Relaxed structures: Pa-3 SrN2O6(100) on F-43m ZnS(100)

1 cell of SrN2O6(100) on 4 of ZnS(100), with [001] along [01-1]; the film is strained by −1.2% and −1.2% in the plane and +1.5% along its normal. The learned potential PET-MAD placed the film on the substrate, for up to three pairs of terminations. DFT then relaxed up to 6 Å on each side of the interface, with the rest of the substrate held and the rest of the film rigid, and the same atoms of each slab alone.

The strained slab of Pa-3 SrN2O6(100) alone (20 N, 60 O and 10 Sr atoms), relaxed in r2SCAN+rVV10:
90
Lattice="0 7.595 0 -7.595 0 0 0 0 33.6" pbc="T T F"
O -5.829 0.649 7.093
O -5.593 4.445 7.098
O -4.079 1.925 7.345
O -7.34 5.721 7.35
N -5.196 1.523 7.704
N -6.226 5.315 7.711
O -5.713 2.016 8.772
O -5.704 5.815 8.773
Sr -7.553 0.128 9.032
Sr -3.864 3.924 9.031
O -1.568 2.402 9.051
O -2.248 6.193 9.058
N -1.134 2.804 10.159
N -2.684 6.597 10.165
O -2.168 0.004 10.711
O -0.202 2.2 10.729
O -1.647 3.81 10.701
O -3.617 5.991 10.733
O -5.478 3.78 11.14
O -5.941 7.576 11.144
O -3.987 2.209 11.175
O -7.441 6.006 11.176
N -4.989 2.762 11.678
N -6.434 6.558 11.68
O -5.502 2.294 12.72
O -5.921 6.088 12.723
Sr -3.811 0.135 12.906
Sr -0.015 3.934 12.907
O -1.723 1.787 13.087
O -2.109 5.577 13.082
N -1.195 1.317 14.132
N -2.642 5.107 14.123
O -0.169 1.871 14.615
O -3.658 5.666 14.61
O -1.678 0.294 14.686
O -2.152 4.09 14.677
O -5.478 0.301 15.024
O -5.963 4.08 15.047
O -3.972 1.87 15.098
O -7.465 5.654 15.113
N -4.995 1.32 15.581
N -6.452 5.096 15.597
O -5.523 1.792 16.625
O -5.917 5.563 16.632
Sr -0.013 0.135 16.806
Sr -3.811 3.933 16.804
O -1.716 2.289 16.983
O -2.096 6.075 16.998
N -1.18 2.764 18.019
N -2.626 6.544 18.038
O -0.163 2.205 18.508
O -3.643 5.986 18.52
O -1.67 3.781 18.576
O -2.139 7.565 18.588
O -5.487 3.756 18.916
O -5.954 7.579 18.936
O -3.982 2.185 18.982
O -7.456 5.999 18.998
N -5.004 2.735 19.468
N -6.437 6.555 19.487
O -5.534 2.27 20.511
O -5.903 6.087 20.528
Sr -3.811 0.135 20.704
Sr -0.015 3.934 20.705
O -1.723 1.787 20.884
O -2.109 5.577 20.88
N -1.203 1.315 21.92
N -2.632 5.106 21.918
O -0.192 1.854 22.41
O -3.645 5.647 22.41
O -1.7 0.308 22.459
O -2.139 4.092 22.46
O -5.454 0.274 22.934
O -4.01 1.877 22.91
O -5.972 4.069 22.931
O -7.408 5.679 22.904
N -4.936 1.27 23.481
N -6.485 5.069 23.475
Sr -0.075 0.158 24.584
O -5.357 1.66 24.597
Sr -3.753 3.954 24.589
O -6.06 5.464 24.589
O -1.879 2.08 24.844
O -1.959 5.887 24.834
N -1.383 2.56 25.931
N -2.442 6.357 25.927
O -0.27 2.164 26.298
O -3.554 5.962 26.301
O -2.041 3.404 26.549
O -1.774 7.19 26.55

The interface (20 N, 60 O, 28 S, 10 Sr and 28 Zn atoms), relaxed in r2SCAN+rVV10:
146
Lattice="0 7.595 0 -7.595 0 0 0 0 53.76" pbc="T T F"
S -0.004 1.899 7.312
S -3.802 5.696 7.312
Zn -0.004 0.452 8.921
Zn -0.002 3.349 8.919
Zn -3.801 4.25 8.921
Zn -3.8 7.146 8.919
S -5.699 0.003 10.183
S -1.905 0.003 10.184
S -5.702 3.801 10.184
S -1.901 3.8 10.183
Zn -5.673 1.902 11.537
Zn -1.927 1.902 11.539
Zn -5.725 5.699 11.539
Zn -1.876 5.699 11.537
S -3.8 1.899 12.894
S -0.003 1.899 12.865
S -3.8 5.696 12.865
S -0.003 5.697 12.894
Zn -3.798 0 14.22
Zn 0 0 14.22
Zn -3.798 3.798 14.22
Zn 0 3.798 14.22
S -5.696 0 15.562
S -1.899 0 15.562
S -5.696 3.798 15.562
S -1.899 3.798 15.562
Zn -5.696 1.899 16.905
Zn -1.899 1.899 16.905
Zn -5.696 5.696 16.905
Zn -1.899 5.696 16.905
S -3.798 1.899 18.248
S 0 1.899 18.248
S -3.798 5.696 18.248
S 0 5.696 18.248
Zn -3.798 0 19.59
Zn 0 0 19.59
Zn -3.798 3.798 19.59
Zn 0 3.798 19.59
S -5.698 0.031 20.937
S -5.697 3.801 20.93
S -1.901 3.767 20.936
S -1.9 7.592 20.93
Zn -5.657 1.929 22.298
Zn -1.86 1.868 22.298
Zn -5.745 5.707 22.252
Zn -1.947 5.684 22.252
S -3.852 5.625 23.573
S -0.055 5.768 23.574
S -3.755 1.807 23.674
S -7.553 1.988 23.673
Zn -7.393 0.061 24.941
Zn -3.594 3.735 24.94
Zn -0.325 3.91 24.947
Zn -4.123 7.481 24.948
S -2 4.351 26.334
S -5.8 7.039 26.334
O -0.946 1.152 26.546
O -4.746 2.645 26.543
O -2.832 0.081 26.785
O -6.632 3.718 26.785
N -1.96 0.889 27.206
N -5.759 2.91 27.205
O -2.144 1.424 28.333
O -5.945 2.374 28.332
Sr -4.543 0.084 28.857
Sr -0.745 3.716 28.86
O -2.926 5.557 29.054
O -6.728 5.841 29.055
N -3.382 5.007 30.08
N -7.182 6.387 30.082
O -2.85 3.96 30.523
O -6.649 7.436 30.518
O -4.37 5.498 30.669
O -0.576 5.897 30.671
O -2.778 0.231 30.987
O -4.388 1.684 30.97
O -0.591 2.126 30.983
O -6.582 3.58 30.994
N -3.365 1.203 31.509
N -7.164 2.609 31.524
O -2.923 1.701 32.569
O -6.726 2.11 32.586
Sr -0.763 0.002 32.75
Sr -4.562 3.801 32.751
O -2.415 5.508 32.93
O -6.204 5.895 32.926
N -1.945 4.981 33.976
N -5.735 6.427 33.966
O -2.499 3.955 34.458
O -0.922 5.464 34.53
O -4.718 5.937 34.521
O -6.294 7.444 34.453
O -2.498 0.163 34.941
O -0.929 1.669 34.867
O -4.707 2.153 34.891
O -6.282 3.656 34.956
N -1.948 1.186 35.424
N -5.723 2.643 35.44
O -2.419 1.713 36.469
O -6.191 2.108 36.476
Sr -4.56 0.002 36.648
Sr -0.763 3.799 36.65
O -2.917 5.502 36.826
O -6.702 5.881 36.841
N -3.392 4.966 37.862
N -7.172 6.412 37.881
O -2.832 3.949 38.352
O -4.408 5.456 38.419
O -0.598 5.925 38.431
O -6.614 7.429 38.364
O -2.813 0.173 38.826
O -4.383 1.678 38.759
O -0.612 2.145 38.78
O -6.627 3.647 38.842
N -3.363 1.194 39.311
N -7.183 2.628 39.331
O -2.898 1.725 40.354
O -6.714 2.094 40.371
Sr -0.763 0.002 40.548
Sr -4.562 3.801 40.548
O -2.415 5.508 40.728
O -6.204 5.895 40.724
N -1.942 4.989 41.763
N -5.734 6.418 41.761
O -2.482 3.978 42.253
O -0.936 5.485 42.303
O -4.719 5.925 42.304
O -6.274 7.431 42.254
O -6.307 3.599 42.747
O -2.505 0.201 42.753
O -0.902 1.645 42.777
O -4.697 2.163 42.775
N -1.898 1.127 43.324
N -5.697 2.676 43.318
O -2.288 1.548 44.441
O -6.092 2.251 44.433
Sr -0.786 3.861 44.428
Sr -4.582 7.539 44.432
O -6.514 5.745 44.677
O -2.708 5.664 44.687
N -3.187 5.169 45.775
N -6.984 6.228 45.771
O -2.792 4.055 46.142
O -6.59 7.34 46.144
O -0.223 5.56 46.394
O -4.031 5.827 46.393
